Relaxed surfaces of TlKGeTe5 (I4/mcm)

Miller indices refer to the conventional cell with roughly a = 8.3 Å, c = 15.0 Å. A slab's termination, or an adsorbate's site, needn't be the most stable one. Unless it was free, the lattice is the bulk crystal's, which may come from another functional.

A (100) slab (6 Ge, 6 K, 30 Te and 6 Tl atoms), relaxed in r2SCAN+rVV10:
48
Lattice="8.3724 0 0 0 15.0726 0 0 0 26.892" pbc="T T F"
Te 2.745 2.22 7.738
Te 5.627 5.316 7.738
Te 5.627 9.756 7.738
Te 2.745 12.852 7.738
Te 4.113 0 9.221
Ge 4.186 3.768 9.243
Te 4.259 7.536 9.221
Ge 4.186 11.304 9.243
Tl 0 3.768 9.308
Tl 0 11.304 9.308
K 0.12 0 9.449
K 8.252 7.536 9.449
Te 5.661 2.137 10.716
Te 2.711 5.399 10.716
Te 2.711 9.673 10.716
Te 5.661 12.936 10.716
Te 1.48 2.183 11.961
Te 6.893 5.353 11.961
Te 6.893 9.72 11.961
Te 1.48 12.889 11.961
Te 0 0 13.446
K 4.186 0 13.446
Ge 0 3.768 13.446
Tl 4.186 3.768 13.446
Te 0 7.536 13.446
K 4.186 7.536 13.446
Ge 0 11.304 13.446
Tl 4.186 11.304 13.446
Te 6.893 2.183 14.93
Te 1.48 5.353 14.93
Te 1.48 9.72 14.93
Te 6.893 12.889 14.93
Te 2.711 2.137 16.176
Te 5.661 5.399 16.176
Te 5.661 9.673 16.176
Te 2.711 12.936 16.176
K 8.252 0 17.443
K 0.12 7.536 17.443
Tl 0 3.768 17.584
Ge 4.186 3.768 17.649
Tl 0 11.304 17.584
Ge 4.186 11.304 17.649
Te 4.259 0 17.671
Te 4.113 7.536 17.671
Te 5.627 2.22 19.154
Te 2.745 5.316 19.154
Te 2.745 9.756 19.154
Te 5.627 12.852 19.154

A (110) slab (4 Ge, 4 K, 20 Te and 4 Tl atoms), relaxed in r2SCAN+rVV10 with the first 8 atoms held:
32
Lattice="9.5835 0 0 -2.2692 9.311 0 0 0 27.4003" pbc="T T F"
Te 7.191 5.644 12.833
Te 3.78 8.323 12.833
K 0 0 13.7
Tl 6.62 2.328 13.7
K 3.657 4.655 13.7
Tl 0.694 6.983 13.7
Te 3.534 0.988 14.568
Te 0.123 3.667 14.568
Tl 6.941 2.21 7.974
K 3.682 4.822 8.428
Te 7.237 5.656 8.637
Te 3.81 8.354 8.625
Te 0.003 8.668 10.62
Te 8.544 2.073 10.724
Te 1.909 2.359 10.724
Te 5.037 2.538 10.658
Ge -1.133 4.718 10.726
Te 1.313 5.563 10.74
Ge 2.537 9.241 10.706
Te 5.563 7.058 10.753
Te 1.906 2.402 16.648
Ge 4.794 0.063 16.674
Te 7.239 0.907 16.66
Ge 8.463 4.586 16.695
Te 2.617 6.729 16.676
Te 5.566 7.014 16.676
Te -0.89 7.193 16.742
Te 5.929 4.013 16.781
Te 3.58 1 18.763
Te 0.153 3.698 18.776
K 0.025 0.167 18.972
Tl 1.015 6.865 19.426

A (211) slab (6 Ge, 6 K, 30 Te and 6 Tl atoms), relaxed in r2SCAN+rVV10 with the first 21 atoms held:
48
Lattice="9.5835 0 0 -1.3879 15.1694 0 0 0 27.2136" pbc="T T F"
Te 2.146 13.921 11.414
Te -0.123 3.715 11.634
Tl 2.963 2.143 11.909
Ge 7.061 9.728 11.909
Te 4.511 10.333 12.166
K 5.926 4.286 12.818
Te 0.441 11.871 12.818
Te 5.954 13.409 13.47
Tl 8.89 6.429 13.726
Ge 3.404 14.014 13.726
Te 2.392 4.857 14.002
Te 8.319 9.821 14.222
Te 1.17 0.706 14.515
Te 7.755 0.988 14.635
K 2.269 8.573 14.635
Te 4.757 1.27 14.754
Te 5.803 7.324 15.048
Te 2.146 12.288 15.267
Ge 1.135 3.131 15.543
Tl 5.232 10.716 15.543
Te 8.168 3.737 15.8
Te 0.141 5.331 7.778
Tl -0.703 8.3 8.292
Te 7.674 3.16 9.49
K 2.154 10.705 9.686
Te 3.783 4.788 9.872
Ge 1.262 5.379 10.032
Tl 5.176 13.198 10.192
Te 8.272 11.487 10.368
Te 6.032 1.231 10.64
Te 7.117 7.336 10.818
Te 4.112 7.561 10.924
Te 1.053 7.793 11.119
K 9.405 0.17 11.279
K 8.179 12.762 16.402
Te 4.075 5.324 16.555
Te -0.012 6.79 17.17
Tl 1.724 15.043 17.318
Ge 7.06 7.421 17.358
Te 2.3 3.247 17.865
K 5.928 2.356 18.052
Te 0.4 9.555 18.099
Te 4.862 13.605 18.088
Te 3.636 9.376 18.239
Te 7.02 9.823 18.373
Ge 3.166 11.837 18.486
Te 5.661 5.895 18.93
Te 0.863 12.386 19.338

A (112) slab (6 Ge, 6 K, 30 Te and 6 Tl atoms), relaxed in r2SCAN+rVV10 with the first 16 atoms held:
48
Lattice="9.5835 0 0 0 11.8403 0 0 0 28.4927" pbc="T T F"
Te 1.17 8.88 12.435
Tl 2.963 0 12.741
Te 7.755 2.96 12.741
Tl 2.963 5.92 12.741
Te 7.755 8.88 12.741
Te 4.757 8.88 13.047
Te 9.46 0.867 14.081
Te 9.46 5.053 14.081
Te 3.685 2.96 14.412
K 5.926 0 15.069
Ge 1.135 2.96 15.069
K 5.926 5.92 15.069
Ge 1.135 8.88 15.069
Te 8.168 8.88 15.727
Te 2.392 6.788 16.057
Te 2.392 10.973 16.057
Te 4.924 2.96 7.719
Tl 6.574 0.116 7.846
Tl 6.574 5.804 7.846
Te 1.46 2.96 8.297
Te 8.243 2.96 8.306
Te 1.838 8.88 8.324
Te 3.585 6.858 9.377
Te 3.585 10.903 9.377
Te 7.406 8.88 9.621
Ge 4.833 2.96 10.264
Ge 4.936 8.88 10.428
K 9.497 0.132 10.456
K 9.497 5.788 10.456
Te 2.257 2.96 10.998
Te 5.936 0.756 11.17
Te 5.936 5.164 11.17
Te 6.899 2.96 17.06
Te 4.639 8.88 17.184
Te 3.922 2.96 17.44
Tl 8.761 5.979 17.548
Tl 8.761 11.781 17.548
Te 0.941 2.96 17.692
Te 5.86 6.86 19.044
Te 0.026 8.88 19.029
Te 5.86 10.9 19.044
K 2.371 6.06 19.542
K 2.371 11.7 19.542
Ge 6.726 2.96 19.692
Te 4.173 2.96 20.327
Ge 7.275 8.88 20.352
Te 7.805 0.851 20.667
Te 7.805 5.069 20.667

A (112) slab (6 Ge, 6 K, 30 Te and 6 Tl atoms), relaxed in r2SCAN+rVV10 with the first 16 atoms held:
48
Lattice="9.5835 0 0 0 11.8403 0 0 0 28.4927" pbc="T T F"
Te 1.17 8.88 12.435
Tl 2.963 0 12.741
Te 7.755 2.96 12.741
Tl 2.963 5.92 12.741
Te 7.755 8.88 12.741
Te 4.757 8.88 13.047
Te 9.46 0.867 14.081
Te 9.46 5.053 14.081
Te 3.685 2.96 14.412
K 5.926 0 15.069
Ge 1.135 2.96 15.069
K 5.926 5.92 15.069
Ge 1.135 8.88 15.069
Te 8.168 8.88 15.727
Te 2.392 6.788 16.057
Te 2.392 10.973 16.057
Te 4.927 2.96 7.698
Tl 6.571 0.121 7.843
Tl 6.571 5.799 7.843
Te 1.442 2.96 8.299
Te 8.252 2.96 8.31
Te 1.833 8.88 8.351
Te 3.593 6.854 9.382
Te 3.593 10.907 9.382
Te 7.416 8.88 9.629
Ge 4.82 2.96 10.241
Ge 4.941 8.88 10.432
K 9.492 0.124 10.469
K 9.492 5.796 10.469
Te 2.248 2.96 10.998
Te 5.922 0.757 11.149
Te 5.922 5.163 11.149
Te 6.884 2.96 17.035
Te 4.607 8.88 17.222
Te 3.94 2.96 17.443
Tl 8.784 5.948 17.539
Tl 8.784 11.812 17.539
Te 0.977 2.96 17.7
Te 5.874 6.84 18.962
Te 0.019 8.88 19.035
Te 5.874 10.921 18.962
K 2.375 6.032 19.542
K 2.375 11.729 19.542
Ge 6.784 2.96 19.677
Te 4.224 2.96 20.323
Ge 7.234 8.88 20.261
Te 7.874 0.853 20.645
Te 7.874 5.067 20.645
